Relaxed structures from a DFT study of SiCl4 adsorbed on a free monolayer of WS2

They can include metastable forms and reference structures, such as a clean host or a free molecule. Learned potentials proposed many of the starting structures, and made any amorphous part.

A slab (Cl4S32SiW16), relaxed in r2SCAN+rVV10 with the first atom held:
53
Lattice="12.6823 0 0 -6.3411 10.9832 0 0 0 24" pbc="T T F"
S 1.585 0.915 5
S 4.754 0.915 5.001
S 7.924 0.915 5.001
S 11.095 0.915 5
S -0.002 3.661 5
S 3.169 3.661 5
S 6.339 3.661 5.001
S 9.509 3.661 5
S -1.588 6.407 5.001
S 1.583 6.407 5
S 4.754 6.407 5.001
S 7.925 6.407 5.002
S -3.172 9.152 5.002
S -0.002 9.153 5.001
S 3.168 9.152 5.001
S 6.34 9.153 5.001
W -0.001 1.83 6.562
W 3.169 1.83 6.563
W 6.339 1.83 6.563
W 9.51 1.83 6.563
W -1.588 4.576 6.562
W 1.583 4.576 6.562
W 4.754 4.576 6.564
W 7.925 4.576 6.563
W -3.172 7.322 6.564
W -0.002 7.322 6.563
W 3.169 7.322 6.564
W 6.339 7.322 6.563
W -4.758 10.068 6.564
W -1.587 10.068 6.565
W 1.583 10.068 6.563
W 4.754 10.068 6.563
S 1.583 0.916 8.126
S 4.754 0.916 8.127
S 7.925 0.915 8.126
S 11.096 0.915 8.125
S -0.003 3.66 8.123
S 3.168 3.66 8.124
S 6.34 3.661 8.125
S 9.51 3.661 8.125
S -1.586 6.406 8.126
S 1.582 6.406 8.124
S 4.754 6.407 8.125
S 7.924 6.407 8.127
S -3.173 9.153 8.127
S -0.001 9.152 8.127
S 3.169 9.153 8.125
S 6.339 9.152 8.126
Cl 1.462 4.509 11.383
Cl 4.766 4.505 11.409
Cl 3.116 7.369 11.409
Si 3.109 5.458 12.074
Cl 3.091 5.448 14.095

A slab (Cl4S32SiW16), relaxed in r2SCAN+rVV10 with the first atom held:
53
Lattice="12.6823 0 0 -6.3411 10.9832 0 0 0 24" pbc="T T F"
S 1.585 0.915 5
S 4.755 0.915 4.999
S 7.926 0.915 4.999
S 11.096 0.915 4.999
S -0.001 3.661 5
S 3.17 3.661 4.999
S 6.341 3.661 4.999
S 9.511 3.661 5.001
S -1.586 6.406 4.999
S 1.585 6.407 5
S 4.755 6.407 5
S 7.926 6.406 4.999
S -3.171 9.152 4.999
S -0.001 9.152 4.999
S 3.17 9.152 5
S 6.341 9.152 4.999
W -0.001 1.83 6.561
W 3.17 1.83 6.562
W 6.34 1.83 6.561
W 9.511 1.829 6.563
W -1.585 4.576 6.563
W 1.585 4.576 6.561
W 4.755 4.576 6.561
W 7.925 4.576 6.563
W -3.171 7.322 6.561
W -0.001 7.322 6.561
W 3.17 7.322 6.563
W 6.34 7.322 6.561
W -4.756 10.068 6.562
W -1.586 10.068 6.562
W 1.585 10.067 6.561
W 4.755 10.067 6.561
S 1.585 0.915 8.124
S 4.755 0.915 8.124
S 7.924 0.914 8.123
S 11.098 0.914 8.124
S 0.001 3.66 8.124
S 3.17 3.661 8.124
S 6.339 3.66 8.124
S 9.511 3.661 8.124
S -1.586 6.408 8.124
S 1.584 6.406 8.125
S 4.756 6.406 8.125
S 7.926 6.408 8.123
S -3.171 9.152 8.124
S -0.001 9.152 8.124
S 3.17 9.153 8.125
S 6.341 9.152 8.124
Cl 9.503 1.756 11.422
Cl -1.511 4.608 11.418
Cl 7.866 4.627 11.413
Si 9.512 3.665 12.089
Cl 9.51 3.671 14.11

A slab (Cl4S32SiW16), relaxed in r2SCAN+rVV10 with the first atom held:
53
Lattice="12.6823 0 0 -6.3411 10.9832 0 0 0 24" pbc="T T F"
S 1.585 0.915 5
S 4.757 0.915 4.999
S 7.927 0.915 5
S 11.098 0.915 5
S 0.001 3.66 5.002
S 3.171 3.661 5
S 6.342 3.66 5
S 9.513 3.661 5
S -1.585 6.405 5
S 1.586 6.406 5
S 4.757 6.407 5
S 7.927 6.407 5
S -3.17 9.152 5
S 0.001 9.152 5
S 3.171 9.152 5
S 6.342 9.152 5
W 0.001 1.829 6.564
W 3.172 1.83 6.561
W 6.342 1.83 6.562
W 9.512 1.83 6.562
W -1.585 4.576 6.564
W 1.587 4.576 6.564
W 4.757 4.576 6.562
W 7.927 4.576 6.562
W -3.17 7.322 6.562
W 0.001 7.322 6.561
W 3.171 7.322 6.562
W 6.342 7.322 6.563
W -4.755 10.067 6.562
W -1.585 10.067 6.562
W 1.586 10.067 6.562
W 4.757 10.067 6.562
S 1.588 0.914 8.124
S 4.756 0.915 8.124
S 7.927 0.915 8.124
S 11.096 0.914 8.125
S 0.001 3.661 8.125
S 3.173 3.659 8.124
S 6.342 3.66 8.124
S 9.511 3.66 8.124
S -1.584 6.408 8.125
S 1.586 6.408 8.124
S 4.756 6.406 8.125
S 7.928 6.406 8.125
S -3.17 9.152 8.124
S 0.001 9.152 8.124
S 3.171 9.152 8.124
S 6.342 9.153 8.125
Cl 0.064 1.745 11.407
Cl -1.645 4.573 11.436
Cl 1.659 4.64 11.41
Si 0.031 3.649 12.089
Cl 0.05 3.637 14.111
